Relaxed structures: amorphous Nb0.6Ge0.4O2.3 on 4H-SiC

The learned potential PET-MAD made the insulator by melting and quenching. DFT then relaxed each cell, the stacks only partly.

A periodic stack with two interfaces, and hydrogen caps where the channel is cut (C120Ge12H24Nb18O81Si120), relaxed in r2SCAN:
375
Lattice="9.2284 5.328 0 -9.2284 5.328 0 0 0 48.3878" pbc="T T T"
Si 1.548 2.66 0.017
Si 6.104 5.316 0.016
Si -4.62 7.954 0.036
Si -1.572 7.975 0.001
Si 1.521 7.988 0.019
Si 4.621 7.985 0.036
Si -3.059 5.309 0.063
C 0.01 1.773 0.623
C -4.628 4.439 0.603
C -1.505 4.417 0.577
C 1.537 4.443 0.595
C 4.577 4.416 0.61
C 7.655 4.426 0.606
C -0.022 7.109 0.626
C 3.071 7.109 0.643
C 6.155 7.096 0.645
C 1.508 9.772 0.584
C -6.158 7.095 0.661
C -3.089 7.09 0.664
Si -3.073 1.774 2.517
Si 0.002 1.775 2.507
Si -4.619 4.439 2.509
Si -1.524 4.433 2.492
Si 1.538 4.442 2.498
Si 4.604 4.434 2.509
Si 7.685 4.436 2.503
Si -6.153 7.102 2.528
Si -3.078 7.104 2.531
Si -0.006 7.103 2.507
Si 3.076 7.102 2.517
Si 1.53 9.77 2.496
C -1.538 0.888 3.142
C 1.538 0.888 3.142
C -6.152 3.552 3.142
C -3.076 3.552 3.142
C 0 3.552 3.142
C 3.076 3.552 3.142
C 6.152 3.552 3.142
C -4.614 6.216 3.142
C -1.538 6.216 3.142
C 1.538 6.216 3.142
C 4.614 6.216 3.142
C 0 8.88 3.142
Si -1.538 0.888 5.036
Si 1.538 0.888 5.036
Si -6.152 3.552 5.036
Si -3.076 3.552 5.036
Si 0 3.552 5.036
Si 3.076 3.552 5.036
Si 6.152 3.552 5.036
Si -4.614 6.216 5.036
Si -1.538 6.216 5.036
Si 1.538 6.216 5.036
Si 4.614 6.216 5.036
Si 0 8.88 5.036
C -3.076 1.776 5.666
C 0 1.776 5.666
C 3.076 1.776 5.666
C -7.69 4.44 5.666
C -4.614 4.44 5.666
C -1.538 4.44 5.666
C 1.538 4.44 5.666
C 4.614 4.44 5.666
C 7.69 4.44 5.666
C -3.076 7.104 5.666
C 0 7.104 5.666
C 3.076 7.104 5.666
Si -3.076 1.776 7.554
Si 0 1.776 7.554
Si 3.076 1.776 7.554
Si -7.69 4.44 7.554
Si -4.614 4.44 7.554
Si -1.538 4.44 7.554
Si 1.538 4.44 7.554
Si 4.614 4.44 7.554
Si 7.69 4.44 7.554
Si -3.076 7.104 7.554
Si 0 7.104 7.554
Si 3.076 7.104 7.554
C 0 0 8.178
C -4.614 2.664 8.178
C -1.538 2.664 8.178
C 1.538 2.664 8.178
C 4.614 2.664 8.178
C -6.152 5.328 8.178
C -3.076 5.328 8.178
C 0 5.328 8.178
C 3.076 5.328 8.178
C 6.152 5.328 8.178
C -1.538 7.992 8.178
C 1.538 7.992 8.178
Si 0 0 10.071
Si -4.614 2.664 10.071
Si -1.538 2.664 10.071
Si 1.538 2.664 10.071
Si 4.614 2.664 10.071
Si -6.152 5.328 10.071
Si -3.076 5.328 10.071
Si 0 5.328 10.071
Si 3.076 5.328 10.071
Si 6.152 5.328 10.071
Si -1.538 7.992 10.071
Si 1.538 7.992 10.071
C -3.076 1.776 10.702
C 0 1.776 10.702
C 3.076 1.776 10.702
C -7.69 4.44 10.702
C -4.614 4.44 10.702
C -1.538 4.44 10.702
C 1.538 4.44 10.702
C 4.614 4.44 10.702
C 7.69 4.44 10.702
C -3.076 7.104 10.702
C 0 7.104 10.702
C 3.076 7.104 10.702
H -3.076 1.776 11.772
H 0 1.776 11.772
H 3.076 1.776 11.772
H -7.69 4.44 11.772
H -4.614 4.44 11.772
H -1.538 4.44 11.772
H 1.538 4.44 11.772
H 4.614 4.44 11.772
H 7.69 4.44 11.772
H -3.076 7.104 11.772
H 0 7.104 11.772
H 3.076 7.104 11.772
H -3.076 1.776 15.632
H 0 1.776 15.632
H 3.076 1.776 15.632
H -7.69 4.44 15.632
H -4.614 4.44 15.632
H -1.538 4.44 15.632
H 1.538 4.44 15.632
H 4.614 4.44 15.632
H 7.69 4.44 15.632
H -3.076 7.104 15.632
H 0 7.104 15.632
H 3.076 7.104 15.632
C -3.076 1.776 16.702
C 0 1.776 16.702
C 3.076 1.776 16.702
C -7.69 4.44 16.702
C -4.614 4.44 16.702
C -1.538 4.44 16.702
C 1.538 4.44 16.702
C 4.614 4.44 16.702
C 7.69 4.44 16.702
C -3.076 7.104 16.702
C 0 7.104 16.702
C 3.076 7.104 16.702
Si 0 0 17.333
Si -4.614 2.664 17.333
Si -1.538 2.664 17.333
Si 1.538 2.664 17.333
Si 4.614 2.664 17.333
Si -6.152 5.328 17.333
Si -3.076 5.328 17.333
Si 0 5.328 17.333
Si 3.076 5.328 17.333
Si 6.152 5.328 17.333
Si -1.538 7.992 17.333
Si 1.538 7.992 17.333
C 0 0 19.227
C -4.614 2.664 19.227
C -1.538 2.664 19.227
C 1.538 2.664 19.227
C 4.614 2.664 19.227
C -6.152 5.328 19.227
C -3.076 5.328 19.227
C 0 5.328 19.227
C 3.076 5.328 19.227
C 6.152 5.328 19.227
C -1.538 7.992 19.227
C 1.538 7.992 19.227
Si -3.076 1.776 19.85
Si 0 1.776 19.85
Si 3.076 1.776 19.85
Si -7.69 4.44 19.85
Si -4.614 4.44 19.85
Si -1.538 4.44 19.85
Si 1.538 4.44 19.85
Si 4.614 4.44 19.85
Si 7.69 4.44 19.85
Si -3.076 7.104 19.85
Si 0 7.104 19.85
Si 3.076 7.104 19.85
C -3.076 1.776 21.738
C 0 1.776 21.738
C 3.076 1.776 21.738
C -7.69 4.44 21.738
C -4.614 4.44 21.738
C -1.538 4.44 21.738
C 1.538 4.44 21.738
C 4.614 4.44 21.738
C 7.69 4.44 21.738
C -3.076 7.104 21.738
C 0 7.104 21.738
C 3.076 7.104 21.738
Si -1.538 0.888 22.369
Si 1.538 0.888 22.369
Si -6.152 3.552 22.369
Si -3.076 3.552 22.369
Si 0 3.552 22.369
Si 3.076 3.552 22.369
Si 6.152 3.552 22.369
Si -4.614 6.216 22.369
Si -1.538 6.216 22.369
Si 1.538 6.216 22.369
Si 4.614 6.216 22.369
Si 0 8.88 22.369
C -1.538 0.888 24.262
C 1.538 0.888 24.262
C -6.152 3.552 24.262
C -3.076 3.552 24.262
C 0 3.552 24.262
C 3.076 3.552 24.262
C 6.152 3.552 24.262
C -4.614 6.216 24.262
C -1.538 6.216 24.262
C 1.538 6.216 24.262
C 4.614 6.216 24.262
C 0 8.88 24.262
Si -3.074 1.775 24.902
Si 0.002 1.778 24.874
Si 3.083 1.782 24.903
Si -4.615 4.441 24.889
Si -1.534 4.438 24.904
Si 1.541 4.439 24.88
Si 4.615 4.431 24.888
Si 7.689 4.446 24.905
Si -3.076 7.104 24.872
Si 0.001 7.098 24.87
Si 3.076 7.108 24.909
Si 1.541 9.765 24.896
C 0.017 1.786 26.744
C -3.059 7.106 26.736
C 0.006 7.09 26.728
C -3.069 1.776 26.807
C 3.1 1.793 26.823
C -7.678 4.439 26.795
C -1.522 4.433 26.832
C 1.557 4.443 26.761
C 4.618 4.42 26.773
C -4.609 4.453 26.773
C 7.691 4.458 26.827
C 3.085 7.117 26.834
Si -1.516 7.979 27.345
Si 0.027 0.022 27.384
Si -1.518 2.642 27.401
Si -4.591 2.696 27.426
Si 1.543 2.677 27.387
Si -6.141 5.338 27.406
Si -3.072 5.344 27.381
Si 0.039 5.333 27.403
Si 3.094 5.32 27.377
Si 6.112 5.324 27.44
Si -4.553 7.982 27.429
Si 1.501 7.985 27.414
O 0.106 0.227 29.019
O 1.405 2.743 29.047
O -4.503 2.825 29.035
O 3.114 5.202 29.033
O -6.159 5.442 29.026
O -3.123 5.433 29.008
O 0.224 5.362 29.045
O -1.526 7.844 28.971
O 1.243 7.936 29.028
O -1.369 2.502 29.074
O 5.901 5.333 29.058
O -4.334 7.982 29.11
Ge -3.232 6.856 30.037
Nb -0.121 1.695 30.221
Ge 4.654 4.947 30.301
Nb 1.555 4.47 30.412
Nb -0.054 7.346 30.378
Ge -6.046 5.387 30.737
Ge -4.441 2.808 30.77
O 3.24 4.103 31.12
O -1.801 6.793 31.06
O 4.627 6.474 31.221
O 0.443 3.216 31.282
O -5.862 3.743 31.314
O 1.067 6.051 31.302
O -4.524 6.195 31.255
O 5.896 4.094 31.379
O -7.612 5.904 31.407
O 0.239 8.821 31.4
O -1.143 0.795 31.548
O -3.156 3.651 31.594
Ge 6.875 5.076 32.395
Nb 0.623 10.15 32.892
Nb -3.565 4.939 33.1
O -1.124 9.676 33.426
O -2.574 6.254 33.487
O 6.037 6.047 33.561
O 1.627 8.974 33.878
O -5.29 5.113 33.995
O 0.796 0.996 34.072
O -2.94 3.707 34.462
O 4.083 7.62 34.552
Ge -6.057 3.731 34.752
Nb -3.243 1.926 34.962
O -1.397 1.825 35.552
Ge 0.295 1.543 35.681
O 1.235 2.884 36.381
O -6.351 3.844 36.467
O 5.393 6.465 36.61
O -8.661 5.508 36.753
O 4.28 3.667 37.009
Ge -7.095 5.097 37.419
O -6.078 6.5 37.438
Nb 2.651 3.008 37.676
Nb 4.728 5.354 37.967
O 2.767 4.911 38.42
O -7.353 4.475 39.028
O 6.072 4.746 38.967
O 1.058 6.914 39.211
O 4.216 6.753 39.268
O 2.051 2.604 39.449
O -0.874 8.732 39.367
O -3.76 7.517 39.586
Nb 2.608 6.278 40.088
Nb 0.833 8.669 40.09
Nb -2.595 8.546 40.298
Ge 2.374 3.02 41.132
O 2.717 4.745 41.193
O 2.262 7.745 41.192
O -1.661 7.373 41.586
O 5.949 4.423 41.722
O -5.583 7.341 41.731
O 0.347 9.612 41.704
O -0.821 4.68 42.039
O 1.009 2.748 42.154
O -3.638 5.497 42.285
Ge -1.956 5.915 42.497
O -6.56 4.727 43.137
Nb -5.276 6.076 43.15
Ge 0.23 3.9 43.228
Nb 6.124 4.55 43.569
Nb 0.768 9.695 43.574
O 8.049 4.844 43.999
O 1.148 5.093 44.11
O -1.578 6.019 44.242
O -3.089 8.153 44.175
O 3.026 2.059 44.305
O -0.64 2.805 44.263
O 4.466 4.865 44.295
O 0.701 7.998 44.305
O 6.358 6.502 44.517
O 0.844 0.632 44.592
O 3.143 7.047 44.693
O -4.31 5.859 44.779
Nb -0.917 1.245 45.286
Nb 1.458 6.499 45.437
Nb -2.752 6.716 45.53
Nb 4.685 6.39 45.578
Ge -6.181 7.084 46.002
O -1.484 2.431 46.727
O 8.918 5.422 46.75
O -6.246 5.481 46.742
O 0.245 5.537 46.696
O 3.052 5.524 46.697
O -4.644 7.756 46.741
O -1.75 7.849 46.749
O 1.701 2.622 46.754
O -2.916 5.363 46.832
O 5.875 5.356 46.789
O 1.522 7.888 46.786
O 4.682 7.87 46.787
Si 0.029 5.356 48.321
Si -1.53 2.62 48.356
Si -6.18 5.333 48.382
Si 3.059 5.347 48.362
Si 9.173 5.335 48.359

A periodic stack with two interfaces, and hydrogen caps where the channel is cut (C120Ge12H24Nb18O81Si120), relaxed in r2SCAN:
375
Lattice="9.2284 5.328 0 -9.2284 5.328 0 0 0 48.0974" pbc="T T T"
Si 1.573 2.647 0.036
Si -4.615 2.667 -0.004
Si -3.055 5.341 0.012
Si -4.615 7.971 0.036
Si -1.563 7.974 0.013
Si 1.556 8 0.006
Si -9.207 5.32 0.067
Si -6.138 5.328 0.086
C 4.636 4.446 0.535
C 0.007 1.786 0.61
C -4.591 4.439 0.639
C -1.523 4.441 0.608
C 0.007 7.093 0.557
C 3.084 7.096 0.628
C 6.16 7.087 0.554
C -1.515 9.747 0.648
C -7.674 4.438 0.668
C 1.557 4.417 0.655
C -6.139 7.093 0.665
C -3.082 7.103 0.671
Si -0.001 1.783 2.51
Si -4.607 4.439 2.522
Si -1.534 4.439 2.503
Si 1.54 4.435 2.521
Si 4.621 4.444 2.482
Si -6.15 7.101 2.54
Si -3.078 7.104 2.533
Si 0.002 7.101 2.492
Si 3.077 7.099 2.51
Si 6.152 7.098 2.484
Si -1.537 9.762 2.52
Si 1.541 9.765 2.537
C -1.538 0.888 3.142
C 1.538 0.888 3.142
C -6.152 3.552 3.142
C -3.076 3.552 3.142
C 0 3.552 3.142
C 3.076 3.552 3.142
C 6.152 3.552 3.142
C -4.614 6.216 3.142
C -1.538 6.216 3.142
C 1.538 6.216 3.142
C 4.614 6.216 3.142
C 0 8.88 3.142
Si -1.538 0.888 5.036
Si 1.538 0.888 5.036
Si -6.152 3.552 5.036
Si -3.076 3.552 5.036
Si 0 3.552 5.036
Si 3.076 3.552 5.036
Si 6.152 3.552 5.036
Si -4.614 6.216 5.036
Si -1.538 6.216 5.036
Si 1.538 6.216 5.036
Si 4.614 6.216 5.036
Si 0 8.88 5.036
C -3.076 1.776 5.666
C 0 1.776 5.666
C 3.076 1.776 5.666
C -7.69 4.44 5.666
C -4.614 4.44 5.666
C -1.538 4.44 5.666
C 1.538 4.44 5.666
C 4.614 4.44 5.666
C 7.69 4.44 5.666
C -3.076 7.104 5.666
C 0 7.104 5.666
C 3.076 7.104 5.666
Si -3.076 1.776 7.554
Si 0 1.776 7.554
Si 3.076 1.776 7.554
Si -7.69 4.44 7.554
Si -4.614 4.44 7.554
Si -1.538 4.44 7.554
Si 1.538 4.44 7.554
Si 4.614 4.44 7.554
Si 7.69 4.44 7.554
Si -3.076 7.104 7.554
Si 0 7.104 7.554
Si 3.076 7.104 7.554
C 0 0 8.178
C -4.614 2.664 8.178
C -1.538 2.664 8.178
C 1.538 2.664 8.178
C 4.614 2.664 8.178
C -6.152 5.328 8.178
C -3.076 5.328 8.178
C 0 5.328 8.178
C 3.076 5.328 8.178
C 6.152 5.328 8.178
C -1.538 7.992 8.178
C 1.538 7.992 8.178
Si 0 0 10.071
Si -4.614 2.664 10.071
Si -1.538 2.664 10.071
Si 1.538 2.664 10.071
Si 4.614 2.664 10.071
Si -6.152 5.328 10.071
Si -3.076 5.328 10.071
Si 0 5.328 10.071
Si 3.076 5.328 10.071
Si 6.152 5.328 10.071
Si -1.538 7.992 10.071
Si 1.538 7.992 10.071
C -3.076 1.776 10.702
C 0 1.776 10.702
C 3.076 1.776 10.702
C -7.69 4.44 10.702
C -4.614 4.44 10.702
C -1.538 4.44 10.702
C 1.538 4.44 10.702
C 4.614 4.44 10.702
C 7.69 4.44 10.702
C -3.076 7.104 10.702
C 0 7.104 10.702
C 3.076 7.104 10.702
H -3.076 1.776 11.772
H 0 1.776 11.772
H 3.076 1.776 11.772
H -7.69 4.44 11.772
H -4.614 4.44 11.772
H -1.538 4.44 11.772
H 1.538 4.44 11.772
H 4.614 4.44 11.772
H 7.69 4.44 11.772
H -3.076 7.104 11.772
H 0 7.104 11.772
H 3.076 7.104 11.772
H -3.076 1.776 15.632
H 0 1.776 15.632
H 3.076 1.776 15.632
H -7.69 4.44 15.632
H -4.614 4.44 15.632
H -1.538 4.44 15.632
H 1.538 4.44 15.632
H 4.614 4.44 15.632
H 7.69 4.44 15.632
H -3.076 7.104 15.632
H 0 7.104 15.632
H 3.076 7.104 15.632
C -3.076 1.776 16.702
C 0 1.776 16.702
C 3.076 1.776 16.702
C -7.69 4.44 16.702
C -4.614 4.44 16.702
C -1.538 4.44 16.702
C 1.538 4.44 16.702
C 4.614 4.44 16.702
C 7.69 4.44 16.702
C -3.076 7.104 16.702
C 0 7.104 16.702
C 3.076 7.104 16.702
Si 0 0 17.333
Si -4.614 2.664 17.333
Si -1.538 2.664 17.333
Si 1.538 2.664 17.333
Si 4.614 2.664 17.333
Si -6.152 5.328 17.333
Si -3.076 5.328 17.333
Si 0 5.328 17.333
Si 3.076 5.328 17.333
Si 6.152 5.328 17.333
Si -1.538 7.992 17.333
Si 1.538 7.992 17.333
C 0 0 19.227
C -4.614 2.664 19.227
C -1.538 2.664 19.227
C 1.538 2.664 19.227
C 4.614 2.664 19.227
C -6.152 5.328 19.227
C -3.076 5.328 19.227
C 0 5.328 19.227
C 3.076 5.328 19.227
C 6.152 5.328 19.227
C -1.538 7.992 19.227
C 1.538 7.992 19.227
Si -3.076 1.776 19.85
Si 0 1.776 19.85
Si 3.076 1.776 19.85
Si -7.69 4.44 19.85
Si -4.614 4.44 19.85
Si -1.538 4.44 19.85
Si 1.538 4.44 19.85
Si 4.614 4.44 19.85
Si 7.69 4.44 19.85
Si -3.076 7.104 19.85
Si 0 7.104 19.85
Si 3.076 7.104 19.85
C -3.076 1.776 21.738
C 0 1.776 21.738
C 3.076 1.776 21.738
C -7.69 4.44 21.738
C -4.614 4.44 21.738
C -1.538 4.44 21.738
C 1.538 4.44 21.738
C 4.614 4.44 21.738
C 7.69 4.44 21.738
C -3.076 7.104 21.738
C 0 7.104 21.738
C 3.076 7.104 21.738
Si -1.538 0.888 22.369
Si 1.538 0.888 22.369
Si -6.152 3.552 22.369
Si -3.076 3.552 22.369
Si 0 3.552 22.369
Si 3.076 3.552 22.369
Si 6.152 3.552 22.369
Si -4.614 6.216 22.369
Si -1.538 6.216 22.369
Si 1.538 6.216 22.369
Si 4.614 6.216 22.369
Si 0 8.88 22.369
C -1.538 0.888 24.262
C 1.538 0.888 24.262
C -6.152 3.552 24.262
C -3.076 3.552 24.262
C 0 3.552 24.262
C 3.076 3.552 24.262
C 6.152 3.552 24.262
C -4.614 6.216 24.262
C -1.538 6.216 24.262
C 1.538 6.216 24.262
C 4.614 6.216 24.262
C 0 8.88 24.262
Si -3.081 1.781 24.915
Si -0.002 1.778 24.879
Si 3.075 1.775 24.875
Si -4.615 4.432 24.907
Si -1.541 4.439 24.872
Si 1.537 4.435 24.894
Si 4.611 4.439 24.911
Si 7.688 4.44 24.881
Si -3.075 7.104 24.909
Si -0.007 7.112 24.886
Si 3.075 7.104 24.881
Si 1.533 9.768 24.898
C 3.067 1.771 26.734
C -1.547 4.449 26.744
C 7.675 4.453 26.744
C 3.053 7.102 26.737
C -3.094 1.8 26.843
C -0.011 1.788 26.754
C -4.625 4.423 26.817
C 1.523 4.427 26.802
C 4.597 4.439 26.831
C -3.08 7.105 26.827
C -0.029 7.132 26.774
C 1.512 9.775 26.803
Si -0.013 5.358 27.324
Si -0.038 0.023 27.38
Si 1.54 2.63 27.393
Si -1.528 2.688 27.386
Si -6.166 5.328 27.38
Si -3.083 5.312 27.406
Si 3.043 5.346 27.407
Si 6.154 5.337 27.409
Si -4.644 7.969 27.408
Si -1.553 8.039 27.441
Si 1.522 7.986 27.385
Si 4.55 7.97 27.474
O -0.204 0.167 29.014
O 1.569 2.423 29.035
O -1.339 2.835 29.044
O 6.274 5.299 29.029
O -6.128 5.413 29.005
O -0.096 5.466 28.98
O 2.933 5.487 29.032
O -4.767 7.796 29.042
O 1.571 7.884 29.011
O -2.931 5.211 29.058
O 4.297 7.84 29.101
O -1.575 8.255 29.081
Nb -1.381 4.735 30.088
Nb 2.85 7.039 30.19
Nb 0.018 1.747 30.338
Nb 7.404 4.422 30.321
Nb -5.914 6.859 30.26
O -1.397 0.939 31.139
O 1.477 0.861 31.146
O 0.014 3.55 31.091
O 1.347 6.129 31.315
O 6.003 4.096 31.414
O 4.066 6.089 31.436
O 3.324 3.061 31.453
O -4.922 5.912 31.52
O 2.591 8.652 31.457
O -0.248 9.298 31.512
O -1.37 5.548 31.66
Nb 4.223 4.505 32.364
Nb 1.344 9.544 32.416
Nb 0.693 4.951 32.608
O 2.439 4.834 33.171
Nb -5.057 6.403 33.436
O -3.898 7.972 33.428
O 0.541 3.071 33.536
O -6.986 5.634 33.49
O 1.138 8.321 33.833
O 4.924 5.005 34.046
O -0.031 5.89 34.125
O 3.029 2.396 34.441
O 0.016 0.139 34.5
O -4.227 5.319 34.456
Nb 1.271 1.792 34.611
Ge -0.035 7.493 34.809
O -1.61 8.241 34.766
Nb 5.897 3.655 35
O 6.616 5.259 35.809
Ge 8.207 5.857 35.863
O -0.353 2.187 35.98
O 0.41 7.722 36.48
O -4.142 8.263 36.525
O 2.001 1.508 36.563
O 8.704 5.521 37.554
Nb 0.722 1.609 37.835
Ge 4.561 2.855 38.183
Ge 0.421 7.334 38.162
O 1.542 6.016 38.302
O 3.154 3.827 38.384
O 0.389 3.391 38.473
O -4.812 6.509 38.64
Ge 1.663 4.445 39.032
O -1.111 6.996 38.953
O 0.887 8.734 39.115
O 5.839 3.449 39.215
O -7.545 6.266 39.291
O -5.754 4.132 39.782
Ge -5.911 5.887 39.835
Nb -2.116 7.917 40.312
Ge 2.025 8.714 40.45
O 1.617 4.555 40.771
O 2.041 7.094 41.062
O -2.914 6.622 41.229
O -5.895 6.572 41.433
O -1.832 9.428 41.474
O -0.862 4.867 41.684
O -7.53 4.428 41.835
Nb 0.789 5.869 41.897
O -0.452 7.446 41.988
O -4.377 4.686 42.335
Nb -2.565 4.9 42.601
Nb -6.213 5.321 42.912
Ge -1.279 8.701 42.985
O -2.451 3.339 43.635
O 1.417 5.795 43.629
O -2.739 8.43 43.945
O -2.07 5.972 44.015
O -6.107 3.726 44.082
O -7.213 6.308 44.135
O -1.385 0.986 44.255
O -0.329 9.281 44.307
O 0.208 3.45 44.384
O -4.777 6.48 44.396
O 2.943 3.503 44.462
Ge -1.28 2.646 44.73
Nb 1.571 4.58 45.146
Ge 3.05 1.927 45.302
Nb -3.083 7.039 45.259
Ge 7.986 5.024 45.421
Ge -6.156 3.626 45.768
O -1.605 2.722 46.436
O 6.472 5.188 46.375
O 2.852 5.319 46.446
O 1.769 2.63 46.481
O -4.753 2.813 46.455
O 0.199 5.154 46.454
O -9.173 5.317 46.538
O -6.162 5.316 46.503
O -3.033 5.519 46.484
O -4.681 7.789 46.466
O -1.808 7.959 46.472
O 1.678 8.137 46.462
Si 6.224 5.296 48.013
Si -1.534 2.678 48.057
Si 0.038 5.288 48.07
Si 3.056 5.328 48.065
